Relaxed point defects in Ga2MoO6 (P42/mnm)

Each is one defect in a periodic cell, named by the atoms that it adds and removes. Nearby atoms may have rearranged, and its site needn't be the most stable one. Unless it was free, the lattice is the bulk crystal's, which may come from another functional.

One interstitial Li atom (Ga16LiMo8O48, net moment 0.9 μB), relaxed in r2SCAN with the lattice free:
73
Lattice="9.1431 0.0194 -0.0001 -4.5813 -4.6142 8.8813 -0.039 -18.4182 17.7624" pbc="T T T"
O 0.916 -0.885 1.442
O 5.466 -0.887 1.417
O 3.662 -3.663 4.438
O 8.196 -3.693 4.453
Mo 6.798 -2.336 4.462
O 3.191 -6.01 5.864
O 7.761 -6.018 5.878
Ga 0.024 -4.575 5.889
Ga 4.535 -4.618 5.884
O 1.393 -3.183 5.864
O 5.945 -3.191 5.893
Ga 6.823 -6.957 7.416
Ga 2.315 -6.838 7.416
O 0.886 -5.501 7.435
O 5.494 -5.479 7.448
Mo 0.054 -9.153 8.86
O 1.375 -7.796 8.875
O 5.898 -7.824 8.878
O -1.383 -6.02 8.875
O 3.237 -5.971 8.878
Mo -0.058 -4.663 8.861
Mo -4.517 -4.619 8.861
O 0.887 -10.092 10.307
O 5.516 -10.044 10.339
O -0.893 -8.316 10.298
O 3.656 -8.316 10.322
Ga -2.316 -6.957 10.343
Ga 2.311 -6.858 10.342
O 3.21 -10.661 11.861
O -1.362 -10.62 11.906
Ga -0.024 -9.22 11.862
Ga 4.607 -9.083 11.88
O -3.183 -7.762 11.897
O 1.373 -7.796 11.886
O 3.627 -12.893 13.311
O 8.158 -12.9 13.317
Mo 2.318 -11.462 13.322
Mo 6.792 -11.543 13.323
O -3.657 -10.132 13.311
O 0.954 -10.105 13.316
O 3.158 -15.229 14.745
O 1.362 -12.401 14.746
O 7.752 -15.2 14.773
Ga 0.014 -13.791 14.765
Ga 4.523 -13.836 14.77
O 5.933 -12.374 14.759
Ga 2.272 -16.072 16.319
Ga 6.827 -16.141 16.319
O 0.868 -14.708 16.329
O 5.5 -14.672 16.333
O -0.941 -12.931 16.329
O 3.667 -12.91 16.316
O 5.861 -17.044 17.716
O 3.235 -15.17 17.716
Mo -0.069 -13.811 17.741
O 1.309 -16.994 17.828
O -1.356 -15.239 17.827
O -0.982 -17.574 19.222
O 3.647 -17.528 19.189
Ga -2.494 -16.225 19.205
Ga 2.449 -16.009 19.204
Li -0.023 -16.117 19.668
Ga 4.551 -18.4 20.743
O 1.323 -16.959 20.742
O -1.427 -19.878 20.778
O 3.159 -19.824 20.766
Ga -0.078 -18.535 20.763
O -3.25 -17.019 20.787
Mo 2.311 -20.671 22.225
O 0.917 -19.313 22.216
O 5.451 -19.343 22.2
O -0.986 -22.158 25.215
O 3.647 -22.121 25.211
